Relaxed structures from a DFT study of SiHBr adsorbed on Mo/Si-terminated tetragonal MoSi2(110)

They can include metastable forms and reference structures, such as a clean host or a free molecule. Learned potentials proposed many of the starting structures, and made any amorphous part.

A slab (BrHMo28Si57), relaxed in rev-vdW-DF2 with the first 42 atoms held:
87
Lattice="12.0174 0 0 -6.0044 10.4182 0 0 0 25" pbc="T T F"
Si 10.746 0.245 6
Mo 8.155 0.744 6
Si 5.564 1.243 6
Si 3.021 1.733 6
Mo 0.43 2.232 6
Si 9.857 2.732 6
Si 7.314 3.222 6
Mo 4.723 3.721 6
Si 2.132 4.22 6
Si -0.411 4.71 6
Mo -3.002 5.209 6
Si 6.424 5.708 6
Si 3.881 6.198 6
Mo 1.29 6.697 6
Si -1.301 7.197 6
Si -3.844 7.686 6
Mo 5.583 8.186 6
Si 2.992 8.685 6
Si 0.449 9.175 6
Mo -2.142 9.674 6
Si -4.733 10.173 6
Mo 0 0 8.274
Si 9.426 0.499 8.274
Si 6.884 0.989 8.274
Mo 4.293 1.488 8.274
Si 1.702 1.988 8.274
Si -0.841 2.477 8.274
Mo 8.585 2.977 8.274
Si 5.994 3.476 8.274
Si 3.451 3.966 8.274
Mo 0.86 4.465 8.274
Si -1.731 4.964 8.274
Si 7.744 5.454 8.274
Mo 5.153 5.953 8.274
Si 2.562 6.452 8.274
Si 0.019 6.942 8.274
Mo -2.572 7.441 8.274
Si 6.854 7.941 8.274
Si 4.312 8.431 8.274
Mo 1.721 8.93 8.274
Si -0.871 9.429 8.274
Si -3.413 9.919 8.274
Mo 8.155 0.742 10.521
Si 3.037 1.732 10.535
Mo 4.725 3.721 10.504
Mo -3.006 5.214 10.516
Mo 1.291 6.692 10.519
Mo 5.586 8.191 10.519
Mo -2.138 9.675 10.507
Si 10.742 0.234 10.586
Si 5.574 1.239 10.56
Mo 0.419 2.239 10.566
Si 9.838 2.748 10.554
Si 7.298 3.227 10.563
Si 2.14 4.225 10.564
Si -0.415 4.714 10.604
Si 6.426 5.708 10.564
Si 3.881 6.201 10.564
Si -1.295 7.195 10.568
Si -3.844 7.691 10.562
Si 2.994 8.681 10.57
Si 0.449 9.172 10.571
Si -4.73 10.166 10.581
Mo 4.306 1.492 12.701
Si 1.798 2.003 12.739
Mo 8.559 2.989 12.712
Mo 5.148 5.955 12.709
Mo -2.572 7.453 12.714
Mo 1.72 8.913 12.722
Si 6.91 0.991 12.831
Si -1.003 2.365 12.786
Si 5.954 3.479 12.821
Si 3.499 3.965 12.836
Mo 0.883 4.463 12.802
Si 7.763 5.461 12.823
Si 2.536 6.436 12.819
Si 0.035 6.939 12.839
Si 6.837 7.911 12.818
Si 4.351 8.427 12.819
Si -0.901 9.428 12.821
Si -3.37 9.911 12.811
Mo -5.969 10.398 12.783
Si 9.357 0.467 12.857
Si -1.768 4.993 12.869
Si -0.044 3.187 14.741
Br 0.392 0.808 15.423
H -1.02 3.459 15.852

A slab (BrHMo28Si57), relaxed in rev-vdW-DF2 with the first 42 atoms held:
87
Lattice="12.0174 0 0 -6.0044 10.4182 0 0 0 25" pbc="T T F"
Si 10.746 0.245 6
Mo 8.155 0.744 6
Si 5.564 1.243 6
Si 3.021 1.733 6
Mo 0.43 2.232 6
Si 9.857 2.732 6
Si 7.314 3.222 6
Mo 4.723 3.721 6
Si 2.132 4.22 6
Si -0.411 4.71 6
Mo -3.002 5.209 6
Si 6.424 5.708 6
Si 3.881 6.198 6
Mo 1.29 6.697 6
Si -1.301 7.197 6
Si -3.844 7.686 6
Mo 5.583 8.186 6
Si 2.992 8.685 6
Si 0.449 9.175 6
Mo -2.142 9.674 6
Si -4.733 10.173 6
Mo 0 0 8.274
Si 9.426 0.499 8.274
Si 6.884 0.989 8.274
Mo 4.293 1.488 8.274
Si 1.702 1.988 8.274
Si -0.841 2.477 8.274
Mo 8.585 2.977 8.274
Si 5.994 3.476 8.274
Si 3.451 3.966 8.274
Mo 0.86 4.465 8.274
Si -1.731 4.964 8.274
Si 7.744 5.454 8.274
Mo 5.153 5.953 8.274
Si 2.562 6.452 8.274
Si 0.019 6.942 8.274
Mo -2.572 7.441 8.274
Si 6.854 7.941 8.274
Si 4.312 8.431 8.274
Mo 1.721 8.93 8.274
Si -0.871 9.429 8.274
Si -3.413 9.919 8.274
Si 10.763 0.235 10.543
Si 5.543 1.244 10.544
Mo 0.427 2.235 10.508
Mo 4.72 3.726 10.508
Mo -3.002 5.218 10.5
Mo 1.29 6.7 10.516
Mo 5.589 8.18 10.508
Mo -2.147 9.671 10.509
Mo 8.151 0.73 10.616
Si 3.005 1.741 10.554
Si 9.857 2.741 10.591
Si 7.315 3.231 10.59
Si 2.131 4.223 10.559
Si -0.418 4.711 10.557
Si 6.426 5.706 10.56
Si 3.875 6.201 10.572
Si -1.295 7.194 10.574
Si -3.844 7.682 10.565
Si 3.005 8.671 10.586
Si 0.431 9.168 10.588
Si -4.718 10.169 10.554
Mo 4.25 1.509 12.697
Mo 0.857 4.473 12.702
Mo 5.154 5.954 12.715
Mo -2.579 7.425 12.716
Mo -5.962 10.406 12.695
Si 9.619 0.539 12.828
Si 6.717 1.096 12.831
Si 1.673 1.994 12.818
Mo 8.589 3 12.759
Si 5.938 3.51 12.839
Si 3.455 3.98 12.802
Si -1.755 4.963 12.795
Si 7.763 5.439 12.796
Si 2.526 6.458 12.835
Si 0.055 6.936 12.838
Si 6.84 7.936 12.812
Si 4.371 8.419 12.836
Mo 1.713 8.895 12.796
Si -0.935 9.433 12.843
Si -3.381 9.914 12.828
Si -0.779 2.493 12.851
Si 8.09 0.409 14.507
H 1.738 9.079 14.628
Br 8.142 0.672 16.729

A slab (BrHMo28Si57), relaxed in rev-vdW-DF2 with the first 42 atoms held:
87
Lattice="12.0174 0 0 -6.0044 10.4182 0 0 0 25" pbc="T T F"
Si 10.746 0.245 6
Mo 8.155 0.744 6
Si 5.564 1.243 6
Si 3.021 1.733 6
Mo 0.43 2.232 6
Si 9.857 2.732 6
Si 7.314 3.222 6
Mo 4.723 3.721 6
Si 2.132 4.22 6
Si -0.411 4.71 6
Mo -3.002 5.209 6
Si 6.424 5.708 6
Si 3.881 6.198 6
Mo 1.29 6.697 6
Si -1.301 7.197 6
Si -3.844 7.686 6
Mo 5.583 8.186 6
Si 2.992 8.685 6
Si 0.449 9.175 6
Mo -2.142 9.674 6
Si -4.733 10.173 6
Mo 0 0 8.274
Si 9.426 0.499 8.274
Si 6.884 0.989 8.274
Mo 4.293 1.488 8.274
Si 1.702 1.988 8.274
Si -0.841 2.477 8.274
Mo 8.585 2.977 8.274
Si 5.994 3.476 8.274
Si 3.451 3.966 8.274
Mo 0.86 4.465 8.274
Si -1.731 4.964 8.274
Si 7.744 5.454 8.274
Mo 5.153 5.953 8.274
Si 2.562 6.452 8.274
Si 0.019 6.942 8.274
Mo -2.572 7.441 8.274
Si 6.854 7.941 8.274
Si 4.312 8.431 8.274
Mo 1.721 8.93 8.274
Si -0.871 9.429 8.274
Si -3.413 9.919 8.274
Mo 8.152 0.738 10.507
Mo 0.428 2.248 10.502
Mo 4.72 3.726 10.522
Mo -2.994 5.21 10.52
Mo 1.291 6.698 10.512
Mo 5.573 8.182 10.54
Mo -2.143 9.663 10.531
Si 10.743 0.253 10.562
Si 5.564 1.234 10.56
Si 3.017 1.737 10.559
Si 9.86 2.727 10.557
Si 7.31 3.214 10.559
Si 2.135 4.224 10.568
Si -0.415 4.714 10.571
Si 6.418 5.709 10.577
Si 3.876 6.195 10.58
Si -1.292 7.195 10.552
Si -3.85 7.689 10.62
Si 2.991 8.682 10.569
Si 0.444 9.173 10.573
Si -4.732 10.184 10.569
Mo -0.003 0.055 12.713
Mo 4.291 1.491 12.704
Mo 8.585 2.95 12.704
Mo 0.862 4.484 12.718
Mo 1.712 8.917 12.723
Si 9.411 0.484 12.807
Si 6.896 0.974 12.809
Si 1.687 2.012 12.803
Si -0.827 2.512 12.804
Si 5.978 3.432 12.809
Si 3.48 3.955 12.832
Si 7.778 5.377 12.78
Mo 5.189 5.91 12.788
Si 2.545 6.446 12.824
Si 0.013 6.946 12.805
Mo -2.608 7.414 12.8
Si -1.753 4.926 12.85
Si 6.745 8.057 12.871
Si 4.288 8.442 12.854
Si -0.903 9.435 12.857
Si -3.384 9.951 12.855
Si -4.059 7.584 14.828
Br 6.105 6.016 15.42
H -4.233 8.486 16.025

A slab (BrHMo28Si57), relaxed in rev-vdW-DF2 with the first 42 atoms held:
87
Lattice="12.0174 0 0 -6.0044 10.4182 0 0 0 25" pbc="T T F"
Si 10.746 0.245 6
Mo 8.155 0.744 6
Si 5.564 1.243 6
Si 3.021 1.733 6
Mo 0.43 2.232 6
Si 9.857 2.732 6
Si 7.314 3.222 6
Mo 4.723 3.721 6
Si 2.132 4.22 6
Si -0.411 4.71 6
Mo -3.002 5.209 6
Si 6.424 5.708 6
Si 3.881 6.198 6
Mo 1.29 6.697 6
Si -1.301 7.197 6
Si -3.844 7.686 6
Mo 5.583 8.186 6
Si 2.992 8.685 6
Si 0.449 9.175 6
Mo -2.142 9.674 6
Si -4.733 10.173 6
Mo 0 0 8.274
Si 9.426 0.499 8.274
Si 6.884 0.989 8.274
Mo 4.293 1.488 8.274
Si 1.702 1.988 8.274
Si -0.841 2.477 8.274
Mo 8.585 2.977 8.274
Si 5.994 3.476 8.274
Si 3.451 3.966 8.274
Mo 0.86 4.465 8.274
Si -1.731 4.964 8.274
Si 7.744 5.454 8.274
Mo 5.153 5.953 8.274
Si 2.562 6.452 8.274
Si 0.019 6.942 8.274
Mo -2.572 7.441 8.274
Si 6.854 7.941 8.274
Si 4.312 8.431 8.274
Mo 1.721 8.93 8.274
Si -0.871 9.429 8.274
Si -3.413 9.919 8.274
Mo 8.155 0.754 10.5
Mo 0.428 2.226 10.501
Mo 4.731 3.727 10.519
Mo 9.018 5.202 10.51
Si 3.905 6.193 10.545
Si -1.319 7.201 10.543
Mo 5.583 8.178 10.519
Mo -2.147 9.677 10.51
Si 10.739 0.247 10.557
Si 5.567 1.238 10.559
Si 3.017 1.735 10.559
Si 9.863 2.731 10.563
Si 7.314 3.217 10.564
Si 2.125 4.211 10.591
Si -0.41 4.703 10.601
Si 6.446 5.702 10.566
Mo 1.289 6.698 10.598
Si -3.858 7.691 10.55
Si 2.988 8.694 10.595
Si 0.451 9.181 10.6
Si -4.733 10.178 10.561
Mo -0.005 0.018 12.702
Mo 4.291 1.493 12.704
Mo 8.583 2.952 12.711
Mo -2.621 7.452 12.694
Si 9.401 0.484 12.799
Si 6.899 0.961 12.805
Si 1.68 2.005 12.804
Si -0.814 2.498 12.801
Si 5.979 3.438 12.805
Si 3.488 3.925 12.82
Mo 0.867 4.467 12.784
Si 7.788 5.441 12.812
Mo 5.189 5.943 12.78
Si 2.72 6.404 12.794
Si -0.168 6.965 12.838
Si 6.823 7.981 12.823
Si 4.357 8.46 12.831
Mo 1.728 8.93 12.786
Si -0.925 9.439 12.835
Si -3.405 9.922 12.818
Si -1.788 4.962 12.86
Si 1.315 6.754 14.537
Br 4.902 5.968 15.351
H 1.23 6.696 16.028

A slab (BrHMo28Si57), relaxed in rev-vdW-DF2 with the first 42 atoms held:
87
Lattice="12.0174 0 0 -6.0044 10.4182 0 0 0 25" pbc="T T F"
Si 10.746 0.245 6
Mo 8.155 0.744 6
Si 5.564 1.243 6
Si 3.021 1.733 6
Mo 0.43 2.232 6
Si 9.857 2.732 6
Si 7.314 3.222 6
Mo 4.723 3.721 6
Si 2.132 4.22 6
Si -0.411 4.71 6
Mo -3.002 5.209 6
Si 6.424 5.708 6
Si 3.881 6.198 6
Mo 1.29 6.697 6
Si -1.301 7.197 6
Si -3.844 7.686 6
Mo 5.583 8.186 6
Si 2.992 8.685 6
Si 0.449 9.175 6
Mo -2.142 9.674 6
Si -4.733 10.173 6
Mo 0 0 8.274
Si 9.426 0.499 8.274
Si 6.884 0.989 8.274
Mo 4.293 1.488 8.274
Si 1.702 1.988 8.274
Si -0.841 2.477 8.274
Mo 8.585 2.977 8.274
Si 5.994 3.476 8.274
Si 3.451 3.966 8.274
Mo 0.86 4.465 8.274
Si -1.731 4.964 8.274
Si 7.744 5.454 8.274
Mo 5.153 5.953 8.274
Si 2.562 6.452 8.274
Si 0.019 6.942 8.274
Mo -2.572 7.441 8.274
Si 6.854 7.941 8.274
Si 4.312 8.431 8.274
Mo 1.721 8.93 8.274
Si -0.871 9.429 8.274
Si -3.413 9.919 8.274
Mo 8.153 0.738 10.501
Mo 0.439 2.239 10.519
Mo 4.725 3.714 10.511
Si -0.387 4.705 10.544
Si 6.406 5.713 10.543
Mo 1.29 6.69 10.519
Mo 5.577 8.188 10.51
Mo -2.142 9.684 10.5
Si 10.741 0.247 10.559
Si 5.57 1.242 10.563
Si 3.022 1.728 10.564
Si 9.849 2.723 10.591
Si 7.315 3.215 10.602
Si 2.153 4.214 10.566
Mo 9.013 5.21 10.598
Si 3.866 6.203 10.55
Si -1.305 7.206 10.594
Si -3.841 7.693 10.6
Si 2.991 8.69 10.561
Si 0.442 9.178 10.557
Si -4.73 10.168 10.559
Mo -0.001 0.006 12.704
Mo 4.29 1.464 12.711
Mo 5.104 5.964 12.695
Mo 1.716 8.949 12.702
Si 9.404 0.517 12.804
Si 6.911 1.01 12.801
Si 1.687 1.95 12.805
Si -0.805 2.438 12.82
Mo 8.592 2.979 12.784
Si 3.496 3.953 12.812
Mo 0.896 4.456 12.781
Si -1.572 4.919 12.793
Si 7.558 5.48 12.838
Si 2.53 6.494 12.822
Si 0.065 6.973 12.832
Mo -2.566 7.441 12.785
Si 6.8 7.952 12.835
Si 4.32 8.434 12.817
Si -0.897 9.414 12.8
Si -3.398 9.892 12.805
Si 5.937 3.474 12.86
Si -2.979 5.254 14.536
Br 0.608 4.48 15.352
H 8.966 5.207 16.028
